Relaxed structures: Pm-3m KTaO3(100) on Fd-3m C(100)

2 cells of KTaO3(100) on 5 of C(100), with [011] along [01-3]; the film is strained by −0.1% and −0.1% in the plane and +0.2% along its normal. The learned potential PET-MAD placed the film on the substrate, for up to three pairs of terminations. DFT then relaxed up to 6 Å on each side of the interface, with the rest of the substrate held and the rest of the film rigid, and the same atoms of each slab alone.

The interface (80 C, 10 H, 10 K, 30 O and 10 Ta atoms), relaxed in r2SCAN+rVV10:
140
Lattice="2.5165 5.0329 0 -5.0329 2.5165 0 0 0 50.4" pbc="T T F"
H -0.246 1.26 7.199
H -2.762 3.776 7.199
H -0.246 3.776 7.199
H -2.762 6.292 7.199
H -0.246 6.293 7.199
H -1.362 1.256 7.964
H -3.878 3.772 7.964
H -1.362 3.772 7.964
H 1.154 3.772 7.964
H -1.362 6.288 7.964
C -2.368 1.259 8.216
C 0.148 1.259 8.216
C -2.368 3.776 8.216
C 0.148 3.776 8.216
C -2.368 6.292 8.216
C -2.522 2.517 9.051
C -0.005 2.517 9.051
C -2.522 5.034 9.051
C -0.005 5.033 9.051
C 2.511 5.034 9.051
C -3.776 2.517 9.95
C -1.26 2.517 9.95
C 1.256 2.517 9.95
C -1.26 5.033 9.95
C 1.256 5.033 9.95
C -1.258 1.258 10.833
C -3.774 3.774 10.833
C -1.258 3.775 10.833
C 1.259 3.775 10.833
C -1.258 6.291 10.833
C -2.517 1.258 11.722
C 0 1.258 11.722
C -2.517 3.774 11.722
C 0 3.774 11.722
C -2.517 6.291 11.722
C 0 0 12.607
C -2.517 2.517 12.607
C 0 2.517 12.607
C -2.517 5.033 12.607
C 0 5.033 12.607
C -3.775 2.517 13.497
C -1.258 2.517 13.497
C 1.258 2.517 13.497
C -1.258 5.033 13.497
C 1.258 5.033 13.497
C -1.258 1.258 14.387
C -3.775 3.775 14.387
C -1.258 3.775 14.387
C 1.258 3.775 14.387
C -1.258 6.291 14.387
C -2.516 1.258 15.276
C 0 1.258 15.276
C -2.517 3.775 15.276
C 0 3.775 15.276
C -2.517 6.291 15.276
C 0 0 16.166
C -2.517 2.517 16.166
C 0 2.517 16.166
C -2.517 5.033 16.166
C 0 5.033 16.166
C -3.775 2.517 17.056
C -1.258 2.517 17.056
C 1.258 2.517 17.056
C -1.258 5.033 17.056
C 1.258 5.033 17.056
C -3.771 3.771 17.936
C -1.261 3.774 17.949
C 1.257 3.777 17.934
C -1.262 1.271 17.953
C -1.251 6.28 17.952
C 0.004 1.285 18.803
C -2.518 3.734 18.846
C 0.001 3.817 18.843
C -2.518 6.265 18.801
C 0.001 6.288 18.895
C -5.028 2.516 19.604
C 0.017 2.606 19.701
C -2.53 4.945 19.701
C -2.526 2.49 19.815
C 0.011 5.059 19.818
C -3.869 2.5 20.633
C -3.772 5.034 20.621
C 1.358 5.05 20.63
C -1.192 2.543 20.701
C -1.324 5.004 20.703
C -0.659 1.273 21.342
C -4.281 3.78 21.32
C 1.77 3.771 21.319
C -1.853 6.277 21.341
C -1.261 3.773 21.553
O -1.261 3.776 22.859
K -2.516 1.261 23.171
O -0.632 1.866 24.878
O -3.171 3.126 24.889
Ta -1.257 3.777 24.899
O 0.656 4.429 24.889
O -1.883 5.688 24.877
Ta 0.001 0.003 25.064
O 0.001 0.002 26.919
K 1.259 2.519 26.911
O -1.257 3.777 26.876
K -2.516 1.261 26.951
Ta 0.001 0.003 28.932
O -0.628 1.89 28.932
O -3.145 3.148 28.932
Ta -1.257 3.777 28.932
O 0.63 4.407 28.932
O -1.887 5.665 28.932
O 0.001 0.003 30.928
K -2.516 1.261 30.928
K 1.259 2.519 30.928
O -1.257 3.777 30.928
Ta 0.001 0.003 32.925
O -0.628 1.89 32.925
O -3.145 3.148 32.925
Ta -1.257 3.777 32.925
O 0.63 4.407 32.925
O -1.887 5.665 32.925
O 0.001 0.003 34.921
K -2.516 1.261 34.921
K 1.259 2.519 34.921
O -1.257 3.777 34.921
Ta 0.001 0.003 36.917
O -0.628 1.89 36.917
O -3.145 3.148 36.917
Ta -1.257 3.777 36.917
O 0.63 4.407 36.917
O -1.887 5.665 36.917
O 0.002 0.002 38.878
K 1.258 2.517 38.943
O -1.259 3.774 38.925
K -0.001 6.291 38.97
Ta -1.258 3.776 40.77
O -0.623 1.943 41.044
O 0.588 4.365 41.044
O -1.89 5.606 41.043
O -3.101 3.183 41.05
Ta 0.001 0.003 41.189
O 2.513 5.033 42.97
K 1.255 2.518 43.112

The strained slab of Pm-3m KTaO3(100) alone (10 K, 30 O and 10 Ta atoms), relaxed in r2SCAN+rVV10:
50
Lattice="2.5165 5.0329 0 -5.0329 2.5165 0 0 0 33.6" pbc="T T F"
K -2.524 1.265 6.657
O -1.265 3.781 6.765
Ta -1.264 3.782 8.547
O -0.643 1.836 8.676
O -3.196 3.112 8.675
O 0.664 4.447 8.676
O -1.891 5.724 8.675
Ta -0.007 0.007 8.96
O -0.007 0.007 10.8
K -2.523 1.265 10.784
K 1.251 2.523 10.761
O -1.266 3.781 10.834
Ta -0.008 0.007 12.807
O -0.638 1.894 12.807
O -3.154 3.152 12.807
Ta -1.267 3.781 12.807
O 0.621 4.41 12.807
O -1.896 5.669 12.807
O -0.008 0.007 14.803
K -2.525 1.265 14.803
K 1.25 2.523 14.803
O -1.267 3.781 14.803
Ta -0.008 0.007 16.799
O -0.638 1.894 16.799
O -3.154 3.152 16.799
Ta -1.267 3.781 16.799
O 0.621 4.41 16.799
O -1.896 5.669 16.799
O -0.008 0.007 18.795
K -2.525 1.265 18.795
K 1.25 2.523 18.795
O -1.267 3.781 18.795
Ta -0.008 0.007 20.791
O -0.638 1.894 20.791
O -3.154 3.152 20.791
Ta -1.267 3.781 20.791
O 0.621 4.41 20.791
O -1.896 5.669 20.791
O -0.008 0.006 22.752
K 1.249 2.521 22.817
O -1.268 3.778 22.799
K -0.01 6.295 22.844
Ta -1.267 3.78 24.645
O -0.632 1.947 24.919
O -3.111 3.187 24.925
O 0.578 4.369 24.918
O -1.9 5.609 24.917
Ta -0.008 0.006 25.063
O 2.504 5.037 26.845
K 1.246 2.522 26.986
